Relaxed crystal structures

Ba2CuWO6 (I4/m), relaxed in PBE:
{"group": "I4/m", "cell": {"a": 5.575, "c": 8.937}, "sites": [["Ba", "4d", 0, 0.5, 0.25], ["Cu", "2a", 0, 0, 0], ["W", "2b", 0, 0, 0.5], ["O", "4e", 0, 0, 0.2842], ["O", "8h", 0.2451, 0.2622, 0]]}

Sr2CrOsO6 (I4/m), relaxed in PBE:
{"group": "I4/m", "cell": {"a": 5.527, "c": 7.884}, "sites": [["Sr", "4d", 0, 0.5, 0.25], ["Cr", "2a", 0, 0, 0], ["Os", "2b", 0, 0, 0.5], ["O", "4e", 0, 0, 0.2492], ["O", "8h", 0.2197, 0.2785, 0]]}

K2NiPdF6 (I4/m), relaxed in PBE:
{"group": "I4/m", "cell": {"a": 5.915, "c": 8.388}, "sites": [["K", "4d", 0, 0.5, 0.25], ["Ni", "2a", 0, 0, 0], ["Pd", "2b", 0, 0, 0.5], ["F", "4e", 0, 0, 0.2383], ["F", "8h", 0.2221, 0.2544, 0]]}

K2NaMoF6 (I4/m), relaxed in PBE:
{"group": "I4/m", "cell": {"a": 6.064, "c": 8.731}, "sites": [["K", "4d", 0, 0.5, 0.25], ["Na", "2a", 0, 0, 0], ["Mo", "2b", 0, 0, 0.5], ["F", "4e", 0, 0, 0.2629], ["F", "8h", 0.2146, 0.3132, 0]]}

K2CrMoO2F4 (C2/m), relaxed in PBE:
{"group": "C2/m", "cell": {"a": 8.168, "b": 7.574, "c": 6.225, "beta": 129.27}, "sites": [["K", "4g", 0, 0.2469, 0], ["Cr", "2c", 0, 0, 0.5], ["Mo", "2d", 0, 0.5, 0.5], ["O", "4h", 0, 0.2558, 0.5], ["F", "4i", 0.2002, 0, 0.4181], ["F", "4i", 0.2913, 0, 0.0535]]}

La2CrMoO6 (I4/m), relaxed in PBE:
{"group": "I4/m", "cell": {"a": 5.579, "c": 8.012}, "sites": [["La", "4d", 0, 0.5, 0.25], ["Cr", "2a", 0, 0, 0], ["Mo", "2b", 0, 0, 0.5], ["O", "4e", 0, 0, 0.2438], ["O", "8h", 0.1827, 0.3047, 0]]}

K2NbVF6 (I4/m), relaxed in PBE:
{"group": "I4/m", "cell": {"a": 6.006, "c": 8.613}, "sites": [["K", "4d", 0, 0.5, 0.25], ["V", "2a", 0, 0, 0], ["Nb", "2b", 0, 0, 0.5], ["F", "4e", 0, 0, 0.2423], ["F", "8h", 0.2008, 0.2833, 0]]}

Na2NiPdF6 (I4/m), relaxed in PBE:
{"group": "I4/m", "cell": {"a": 5.666, "c": 8.266}, "sites": [["Na", "4d", 0, 0.5, 0.25], ["Ni", "2a", 0, 0, 0], ["Pd", "2b", 0, 0, 0.5], ["F", "4e", 0, 0, 0.2387], ["F", "8h", 0.1606, 0.3138, 0]]}

Sr2ScOsO6 (I4/m), relaxed in PBE:
{"group": "I4/m", "cell": {"a": 5.671, "c": 8.101}, "sites": [["Sr", "4d", 0, 0.5, 0.25], ["Sc", "2a", 0, 0, 0], ["Os", "2b", 0, 0, 0.5], ["O", "4e", 0, 0, 0.2571], ["O", "8h", 0.2175, 0.2976, 0]]}
